Relaxed structures: P-3m1 Sb2Te(0001) on F-43m AlSb(110)

10 cells of Sb2Te(0001) on 6 of AlSb(110), with [1-100] along [1-1-2]; the film is strained by +1.0% and −1.0% in the plane and +0.3% along its normal. The learned potential PET-MAD placed the film on the substrate, for up to three pairs of terminations. DFT then relaxed up to 6 Å on each side of the interface, with the rest of the substrate held and the rest of the film rigid, and the same atoms of each slab alone.

The interface (66 Al, 126 Sb and 30 Te atoms), relaxed in r2SCAN+rVV10:
222
Lattice="4.3594 6.1652 0 -17.4378 12.3304 0 0 0 53.76" pbc="T T F"
Sb -2.184 1.735 7.063
Sb -10.903 7.9 7.063
Sb -6.543 7.9 7.063
Sb -2.184 7.9 7.063
Sb -15.262 14.065 7.063
Sb -10.903 14.065 7.063
Al -0.007 0.486 7.873
Al -8.726 6.652 7.873
Al -4.366 6.652 7.873
Al -0.007 6.652 7.873
Al -13.085 12.817 7.873
Al -8.726 12.817 7.873
Al -2.177 3.056 9.391
Al -10.896 9.221 9.391
Al -6.537 9.221 9.391
Al -2.177 9.221 9.391
Al -15.256 15.386 9.391
Al -10.896 15.386 9.391
Sb -4.357 4.606 9.529
Sb 0.002 4.606 9.529
Sb -13.076 10.772 9.529
Sb -8.717 10.772 9.529
Sb -4.357 10.772 9.529
Sb -13.076 16.937 9.529
Sb -2.178 1.57 11.643
Sb -10.897 7.736 11.643
Sb -6.538 7.736 11.643
Sb -2.178 7.736 11.643
Sb -15.257 13.901 11.643
Sb -10.897 13.901 11.643
Al -0.001 0.021 11.689
Al -8.72 6.186 11.689
Al -4.36 6.186 11.689
Al -0.001 6.186 11.689
Al -13.079 12.351 11.689
Al -8.72 12.351 11.689
Al -2.18 3.083 13.846
Al 2.18 3.083 13.846
Sb -4.359 4.624 13.846
Sb 0 4.624 13.846
Al -10.899 9.248 13.846
Al -6.539 9.248 13.846
Al -2.18 9.248 13.846
Sb -13.078 10.789 13.846
Sb -8.719 10.789 13.846
Sb -4.359 10.789 13.846
Al -10.899 15.413 13.846
Sb -13.078 16.954 13.846
Al 0 0 16.026
Sb -2.18 1.541 16.026
Al -8.719 6.165 16.026
Al -4.359 6.165 16.026
Al 0 6.165 16.026
Sb -10.899 7.707 16.026
Sb -6.539 7.707 16.026
Sb -2.18 7.707 16.026
Al -13.078 12.33 16.026
Al -8.719 12.33 16.026
Sb -15.258 13.872 16.026
Sb -10.899 13.872 16.026
Al -2.18 3.083 18.205
Al 2.18 3.083 18.205
Sb -4.359 4.624 18.205
Sb 0 4.624 18.205
Al -10.899 9.248 18.205
Al -6.539 9.248 18.205
Al -2.18 9.248 18.205
Sb -13.078 10.789 18.205
Sb -8.719 10.789 18.205
Sb -4.359 10.789 18.205
Al -10.899 15.413 18.205
Sb -13.078 16.954 18.205
Al 0 0 20.385
Sb -2.18 1.541 20.385
Al -8.719 6.165 20.385
Al -4.359 6.165 20.385
Al 0 6.165 20.385
Sb -10.899 7.707 20.385
Sb -6.539 7.707 20.385
Sb -2.18 7.707 20.385
Al -13.078 12.33 20.385
Al -8.719 12.33 20.385
Sb -15.258 13.872 20.385
Sb -10.899 13.872 20.385
Al -2.18 3.083 22.565
Al 2.18 3.083 22.565
Sb -4.359 4.624 22.565
Sb 0 4.624 22.565
Al -10.899 9.248 22.565
Al -6.539 9.248 22.565
Al -2.18 9.248 22.565
Sb -13.078 10.789 22.565
Sb -8.719 10.789 22.565
Sb -4.359 10.789 22.565
Al -10.899 15.413 22.565
Sb -13.078 16.954 22.565
Al -8.693 6.212 24.731
Al -4.363 6.151 24.728
Al 0.004 6.177 24.736
Sb -10.908 7.715 24.734
Sb -6.5 7.726 24.71
Sb -2.191 7.683 24.703
Sb 2.206 7.682 24.716
Al -8.731 12.34 24.745
Sb -15.262 13.838 24.703
Al -13.107 12.28 24.802
Sb -10.93 13.861 24.816
Al -13.065 18.451 24.769
Al 2.15 3.062 26.841
Sb -4.393 4.535 26.843
Al -6.41 9.31 26.831
Al -2.171 3.073 26.865
Sb -0.005 4.616 26.89
Al -2.234 9.21 26.861
Al -10.893 9.251 26.907
Sb -8.674 10.726 26.869
Sb -4.277 10.896 26.944
Sb -13.13 10.733 27.05
Al -10.966 15.38 27.044
Sb -13.122 16.946 26.987
Al -4.363 6.192 28.887
Al 0.009 6.408 28.859
Al -8.415 6.492 28.979
Sb -10.808 7.644 29.006
Al -0.115 0.108 29.114
Sb -2.25 1.776 29.142
Sb -2.24 7.735 29.057
Sb -6.286 8.034 29.114
Al -8.564 12.138 29.105
Al -13.438 12.437 29.117
Sb -15.443 14.116 29.111
Sb -10.926 13.519 29.152
Sb -13.881 16.804 31.167
Sb -11.291 9.438 31.289
Sb -4.054 4.657 31.411
Sb -7.376 11.17 31.354
Sb -3.731 9.028 31.54
Sb -0.065 6.399 31.689
Sb -0.416 2.238 31.762
Sb -7.8 6.791 31.765
Sb -14.34 12.14 31.853
Sb -10.758 13.922 31.988
Sb -8.896 9.254 32.87
Sb -8.099 13.496 32.947
Sb -5.1 6.851 33.005
Sb -1.197 8.777 32.953
Sb -1.638 4.454 33.143
Sb 2.452 6.309 33.112
Sb -11.757 16.392 33.069
Sb -15.416 14.45 33.318
Sb -12.018 11.713 33.411
Sb -4.589 11.049 33.523
Sb -6.66 4.866 35.443
Sb -3.086 2.404 35.532
Sb 0.861 4.227 35.516
Sb -2.665 6.7 35.511
Sb -10.064 7.302 35.507
Sb -6.164 9.162 35.531
Sb -13.547 9.804 35.529
Sb -9.617 11.65 35.543
Sb -16.977 12.337 35.462
Sb -13.111 14.078 35.478
Sb -0.608 2.193 37.04
Sb -4.096 4.659 37.04
Sb -0.172 6.508 37.04
Sb -7.583 7.125 37.04
Sb -3.66 8.975 37.04
Sb -11.071 9.591 37.04
Sb -7.147 11.441 37.04
Sb -14.558 12.057 37.04
Sb -10.635 13.907 37.04
Sb -14.122 16.373 37.04
Te -1.64 4.438 39.604
Te 2.284 6.287 39.604
Te -5.127 6.904 39.604
Te -1.204 8.753 39.604
Te -8.615 9.37 39.604
Te -4.691 11.219 39.604
Te -12.102 11.836 39.604
Te -8.179 13.685 39.604
Te -15.59 14.302 39.604
Te -11.666 16.151 39.604
Sb -3.088 2.388 41.296
Sb 0.836 4.238 41.296
Sb -6.575 4.854 41.296
Sb -2.652 6.704 41.296
Sb -10.063 7.32 41.296
Sb -6.139 9.17 41.296
Sb -13.55 9.786 41.296
Sb -9.627 11.636 41.296
Sb -17.038 12.252 41.296
Sb -13.114 14.102 41.296
Te -0.601 2.208 43.218
Te -4.089 4.673 43.218
Te -0.165 6.523 43.218
Te -7.576 7.14 43.218
Te -3.653 8.989 43.218
Te -11.064 9.606 43.218
Te -7.14 11.455 43.218
Te -14.551 12.072 43.218
Te -10.628 13.921 43.218
Te -14.115 16.387 43.218
Sb -1.598 4.488 45.18
Sb 2.326 6.337 45.18
Sb -5.085 6.954 45.18
Sb -1.162 8.803 45.18
Sb -8.573 9.42 45.18
Sb -4.649 11.27 45.18
Sb -12.061 11.886 45.18
Sb -8.137 13.736 45.18
Sb -15.548 14.352 45.18
Sb -11.625 16.202 45.18
Te -3.047 2.443 46.856
Te 0.877 4.292 46.856
Te -6.534 4.909 46.856
Te -2.611 6.758 46.856
Te -10.022 7.375 46.856
Te -6.098 9.224 46.856
Te -13.509 9.841 46.856
Te -9.586 11.69 46.856
Te -16.997 12.307 46.856
Te -13.073 14.156 46.856

The strained slab of P-3m1 Sb2Te(0001) alone (60 Sb and 30 Te atoms), relaxed in r2SCAN+rVV10:
90
Lattice="4.3594 6.1652 0 -17.4378 12.3304 0 0 0 28.8" pbc="T T F"
Sb -0.623 2.119 6.809
Sb -4.112 4.586 6.811
Sb -0.187 6.435 6.811
Sb -7.6 7.053 6.809
Sb -3.676 8.902 6.81
Sb -11.087 9.519 6.807
Sb -7.164 11.368 6.808
Sb -14.573 11.984 6.806
Sb -10.65 13.835 6.807
Sb -14.137 16.299 6.808
Sb -1.64 4.381 8.33
Sb 2.285 6.231 8.33
Sb -5.129 6.848 8.33
Sb -1.204 8.697 8.33
Sb -8.616 9.315 8.329
Sb -4.693 11.165 8.33
Sb -12.102 11.781 8.329
Sb -8.179 13.631 8.329
Sb -15.589 14.245 8.329
Sb -11.665 16.096 8.329
Sb -3.076 2.351 10.641
Sb 0.848 4.201 10.64
Sb -6.563 4.817 10.641
Sb -2.64 6.667 10.64
Sb -10.051 7.284 10.641
Sb -6.128 9.133 10.64
Sb -13.538 9.75 10.641
Sb -9.615 11.599 10.641
Sb -17.026 12.216 10.641
Sb -13.102 14.065 10.641
Sb -0.603 2.149 12.158
Sb -4.09 4.615 12.158
Sb -0.167 6.465 12.158
Sb -7.578 7.081 12.158
Sb -3.655 8.931 12.158
Sb -11.066 9.547 12.158
Sb -7.142 11.397 12.158
Sb -14.553 12.013 12.158
Sb -10.63 13.863 12.158
Sb -14.117 16.329 12.158
Te -1.635 4.394 14.722
Te 2.289 6.243 14.722
Te -5.122 6.86 14.722
Te -1.199 8.709 14.722
Te -8.61 9.326 14.722
Te -4.686 11.175 14.722
Te -12.097 11.792 14.722
Te -8.174 13.641 14.722
Te -15.585 14.258 14.722
Te -11.661 16.108 14.722
Sb -3.082 2.344 16.414
Sb 0.841 4.194 16.414
Sb -6.57 4.81 16.414
Sb -2.647 6.66 16.414
Sb -10.058 7.277 16.414
Sb -6.134 9.126 16.414
Sb -13.545 9.742 16.414
Sb -9.622 11.592 16.414
Sb -17.033 12.209 16.414
Sb -13.109 14.058 16.414
Te -0.596 2.164 18.336
Te -4.084 4.63 18.336
Te -0.16 6.479 18.336
Te -7.571 7.096 18.336
Te -3.648 8.945 18.336
Te -11.059 9.562 18.336
Te -7.135 11.411 18.336
Te -14.546 12.028 18.336
Te -10.623 13.877 18.336
Te -14.11 16.343 18.336
Sb -1.593 4.444 20.297
Sb 2.331 6.293 20.297
Sb -5.08 6.91 20.297
Sb -1.157 8.76 20.297
Sb -8.568 9.376 20.297
Sb -4.644 11.226 20.297
Sb -12.055 11.842 20.297
Sb -8.132 13.692 20.297
Sb -15.543 14.308 20.297
Sb -11.62 16.158 20.297
Te -3.041 2.399 21.974
Te 0.882 4.248 21.974
Te -6.529 4.865 21.974
Te -2.606 6.714 21.974
Te -10.017 7.331 21.974
Te -6.093 9.18 21.974
Te -13.504 9.797 21.974
Te -9.581 11.646 21.974
Te -16.992 12.263 21.974
Te -13.068 14.113 21.974

The interface (66 Al, 126 Sb and 30 Te atoms), relaxed in r2SCAN+rVV10:
222
Lattice="4.3594 6.1652 0 -17.4378 12.3304 0 0 0 53.76" pbc="T T F"
Sb -2.184 1.735 6.932
Sb -10.903 7.9 6.932
Sb -6.543 7.9 6.932
Sb -2.184 7.9 6.932
Sb -15.262 14.065 6.932
Sb -10.903 14.065 6.932
Al -0.007 0.486 7.742
Al -8.726 6.652 7.742
Al -4.366 6.652 7.742
Al -0.007 6.652 7.742
Al -13.085 12.817 7.742
Al -8.726 12.817 7.742
Al -2.177 3.056 9.26
Al -10.896 9.221 9.26
Al -6.537 9.221 9.26
Al -2.177 9.221 9.26
Al -15.256 15.386 9.26
Al -10.896 15.386 9.26
Sb -4.357 4.606 9.399
Sb 0.002 4.606 9.399
Sb -13.076 10.772 9.399
Sb -8.717 10.772 9.399
Sb -4.357 10.772 9.399
Sb -13.076 16.937 9.399
Sb -2.178 1.57 11.513
Sb -10.897 7.736 11.513
Sb -6.538 7.736 11.513
Sb -2.178 7.736 11.513
Sb -15.257 13.901 11.513
Sb -10.897 13.901 11.513
Al -0.001 0.021 11.558
Al -8.72 6.186 11.558
Al -4.36 6.186 11.558
Al -0.001 6.186 11.558
Al -13.079 12.351 11.558
Al -8.72 12.351 11.558
Al -2.18 3.083 13.715
Al 2.18 3.083 13.715
Sb -4.359 4.624 13.715
Sb 0 4.624 13.715
Al -10.899 9.248 13.715
Al -6.539 9.248 13.715
Al -2.18 9.248 13.715
Sb -13.078 10.789 13.715
Sb -8.719 10.789 13.715
Sb -4.359 10.789 13.715
Al -10.899 15.413 13.715
Sb -13.078 16.954 13.715
Al 0 0 15.895
Sb -2.18 1.541 15.895
Al -8.719 6.165 15.895
Al -4.359 6.165 15.895
Al 0 6.165 15.895
Sb -10.899 7.707 15.895
Sb -6.539 7.707 15.895
Sb -2.18 7.707 15.895
Al -13.078 12.33 15.895
Al -8.719 12.33 15.895
Sb -15.258 13.872 15.895
Sb -10.899 13.872 15.895
Al -2.18 3.083 18.075
Al 2.18 3.083 18.075
Sb -4.359 4.624 18.075
Sb 0 4.624 18.075
Al -10.899 9.248 18.075
Al -6.539 9.248 18.075
Al -2.18 9.248 18.075
Sb -13.078 10.789 18.075
Sb -8.719 10.789 18.075
Sb -4.359 10.789 18.075
Al -10.899 15.413 18.075
Sb -13.078 16.954 18.075
Al 0 0 20.255
Sb -2.18 1.541 20.255
Al -8.719 6.165 20.255
Al -4.359 6.165 20.255
Al 0 6.165 20.255
Sb -10.899 7.707 20.255
Sb -6.539 7.707 20.255
Sb -2.18 7.707 20.255
Al -13.078 12.33 20.255
Al -8.719 12.33 20.255
Sb -15.258 13.872 20.255
Sb -10.899 13.872 20.255
Al -2.18 3.083 22.434
Al 2.18 3.083 22.434
Sb -4.359 4.624 22.434
Sb 0 4.624 22.434
Al -10.899 9.248 22.434
Al -6.539 9.248 22.434
Al -2.18 9.248 22.434
Sb -13.078 10.789 22.434
Sb -8.719 10.789 22.434
Sb -4.359 10.789 22.434
Al -10.899 15.413 22.434
Sb -13.078 16.954 22.434
Al -8.722 6.167 24.587
Sb -10.888 7.706 24.583
Sb -6.527 7.671 24.582
Sb -2.195 7.672 24.594
Sb 2.162 7.675 24.614
Al -17.426 12.34 24.62
Al -8.69 12.313 24.62
Al -13.078 12.374 24.562
Sb -15.263 13.909 24.609
Sb -10.864 13.852 24.556
Al -4.361 6.109 24.654
Al -0.027 6.123 24.657
Al -10.867 9.246 26.743
Sb -4.396 10.719 26.711
Sb -13.034 10.785 26.696
Al -10.831 15.398 26.694
Al -2.209 3.003 26.824
Al 2.196 3.111 26.792
Sb -4.392 4.535 26.847
Al -6.561 9.179 26.761
Al -2.231 9.181 26.777
Sb -8.687 10.776 26.806
Sb -13.012 16.922 26.783
Sb -0.057 4.576 26.885
Al -8.776 6.54 28.417
Al -12.948 12.804 28.365
Sb 2.202 7.378 28.837
Al -4.491 6.196 28.937
Al -0.278 6.372 28.873
Al -17.158 12.368 28.9
Al -8.634 12.481 28.859
Sb -6.599 7.811 29.015
Sb -10.895 7.93 29.025
Sb -15.138 14.074 29.039
Sb -10.736 14.088 28.975
Sb -2.407 7.927 29.099
Te -5.181 4.677 31.261
Te -8.624 11.265 31.444
Te -16.207 11.667 31.548
Te -1.207 6.149 31.697
Te -12.62 9.391 31.683
Te -1.917 2.065 31.786
Te 1.917 3.842 31.825
Te -8.956 6.754 31.796
Te -4.989 8.854 31.755
Te -12.219 13.62 31.884
Sb -4 6.485 33.175
Sb -7.188 13.196 33.217
Sb 3.348 5.865 33.396
Sb -11.142 11.343 33.42
Sb -10.634 15.611 33.433
Sb 0.011 8.384 33.453
Sb -7.493 8.815 33.451
Sb -3.634 10.725 33.518
Sb -0.454 4.044 33.554
Sb -14.56 13.921 33.564
Te -6.424 6.752 35.262
Te -6.047 11.005 35.294
Te -9.611 13.45 35.34
Te -3.066 4.237 35.426
Te 0.867 6.164 35.39
Te -10.014 9.086 35.382
Te -13.506 11.564 35.37
Te -13.149 15.877 35.399
Te -2.572 8.517 35.479
Te 0.425 1.721 35.557
Sb -2.042 1.93 37.364
Sb 1.882 3.779 37.364
Sb -5.529 4.396 37.364
Sb -1.605 6.245 37.364
Sb -9.017 6.862 37.364
Sb -5.093 8.711 37.364
Sb -12.504 9.328 37.364
Sb -8.581 11.177 37.364
Sb -15.992 11.794 37.364
Sb -12.068 13.643 37.364
Te -0.594 3.979 39.058
Te 3.329 5.828 39.058
Te -4.082 6.445 39.058
Te -0.158 8.294 39.058
Te -7.569 8.911 39.058
Te -3.646 10.76 39.058
Te -11.057 11.377 39.058
Te -7.133 13.226 39.058
Te -14.544 13.843 39.058
Te -10.621 15.693 39.058
Sb 0.435 1.738 41.624
Sb -3.052 4.205 41.624
Sb 0.871 6.054 41.624
Sb -6.54 6.671 41.624
Sb -2.616 8.52 41.624
Sb -10.027 9.137 41.624
Sb -6.104 10.986 41.624
Sb -13.515 11.603 41.624
Sb -9.592 13.452 41.624
Sb -13.079 15.918 41.624
Sb -2.046 1.928 43.134
Sb 1.878 3.777 43.134
Sb -5.533 4.394 43.134
Sb -1.61 6.243 43.134
Sb -9.021 6.86 43.134
Sb -5.097 8.71 43.134
Sb -12.508 9.326 43.134
Sb -8.585 11.175 43.134
Sb -15.996 11.792 43.134
Sb -12.072 13.642 43.134
Sb -0.597 3.973 45.447
Sb 3.327 5.822 45.447
Sb -4.084 6.439 45.447
Sb -0.161 8.288 45.447
Sb -7.572 8.905 45.447
Sb -3.648 10.754 45.447
Sb -11.059 11.371 45.447
Sb -7.136 13.22 45.447
Sb -14.547 13.837 45.447
Sb -10.623 15.686 45.447
Sb 0.413 1.705 46.958
Sb -3.074 4.171 46.958
Sb 0.849 6.02 46.958
Sb -6.562 6.637 46.958
Sb -2.639 8.486 46.958
Sb -10.049 9.103 46.958
Sb -6.126 10.953 46.958
Sb -13.537 11.569 46.958
Sb -9.614 13.419 46.958
Sb -13.101 15.885 46.958

The strained slab of P-3m1 Sb2Te(0001) alone (60 Sb and 30 Te atoms), relaxed in r2SCAN+rVV10:
90
Lattice="4.3594 6.1652 0 -17.4378 12.3304 0 0 0 28.8" pbc="T T F"
Te -2.009 1.94 6.795
Te 1.915 3.79 6.795
Te -5.497 4.407 6.795
Te -1.573 6.256 6.795
Te -8.984 6.873 6.795
Te -5.061 8.722 6.795
Te -12.471 9.339 6.795
Te -8.548 11.188 6.794
Te -15.959 11.804 6.795
Te -12.035 13.654 6.795
Sb -0.561 3.986 8.466
Sb 3.363 5.835 8.465
Sb -4.049 6.452 8.466
Sb -0.125 8.302 8.466
Sb -7.536 8.918 8.465
Sb -3.613 10.768 8.465
Sb -11.024 11.384 8.466
Sb -7.101 13.234 8.466
Sb -14.511 13.85 8.466
Sb -10.588 15.7 8.466
Te 0.443 1.71 10.431
Te -3.044 4.176 10.431
Te 0.88 6.026 10.431
Te -6.532 6.642 10.431
Te -2.608 8.492 10.431
Te -10.019 9.108 10.431
Te -6.096 10.958 10.431
Te -13.507 11.574 10.431
Te -9.583 13.424 10.431
Te -13.071 15.89 10.431
Sb -2.043 1.892 12.386
Sb 1.88 3.741 12.386
Sb -5.531 4.358 12.386
Sb -1.607 6.207 12.386
Sb -9.018 6.824 12.386
Sb -5.095 8.673 12.386
Sb -12.506 9.29 12.386
Sb -8.582 11.139 12.386
Sb -15.993 11.756 12.386
Sb -12.07 13.605 12.386
Te -0.596 3.941 14.08
Te 3.328 5.79 14.08
Te -4.083 6.407 14.08
Te -0.16 8.256 14.08
Te -7.571 8.873 14.08
Te -3.647 10.722 14.08
Te -11.059 11.339 14.08
Te -7.135 13.188 14.08
Te -14.546 13.805 14.08
Te -10.623 15.655 14.08
Sb 0.434 1.7 16.646
Sb -3.054 4.167 16.646
Sb 0.869 6.016 16.646
Sb -6.542 6.633 16.646
Sb -2.618 8.482 16.646
Sb -10.029 9.099 16.646
Sb -6.106 10.948 16.646
Sb -13.517 11.565 16.646
Sb -9.593 13.414 16.646
Sb -13.081 15.88 16.646
Sb -2.047 1.89 18.156
Sb 1.876 3.739 18.156
Sb -5.535 4.356 18.156
Sb -1.611 6.205 18.156
Sb -9.023 6.822 18.156
Sb -5.099 8.671 18.156
Sb -12.51 9.288 18.156
Sb -8.587 11.137 18.156
Sb -15.998 11.754 18.156
Sb -12.074 13.604 18.156
Sb -0.598 3.935 20.469
Sb 3.325 5.784 20.469
Sb -4.086 6.401 20.469
Sb -0.162 8.25 20.469
Sb -7.574 8.867 20.469
Sb -3.65 10.716 20.469
Sb -11.061 11.333 20.469
Sb -7.138 13.182 20.469
Sb -14.549 13.799 20.469
Sb -10.625 15.649 20.469
Sb 0.412 1.667 21.98
Sb -3.076 4.133 21.98
Sb 0.847 5.982 21.98
Sb -6.564 6.599 21.98
Sb -2.64 8.448 21.98
Sb -10.051 9.065 21.98
Sb -6.128 10.915 21.98
Sb -13.539 11.531 21.98
Sb -9.615 13.381 21.98
Sb -13.103 15.847 21.98
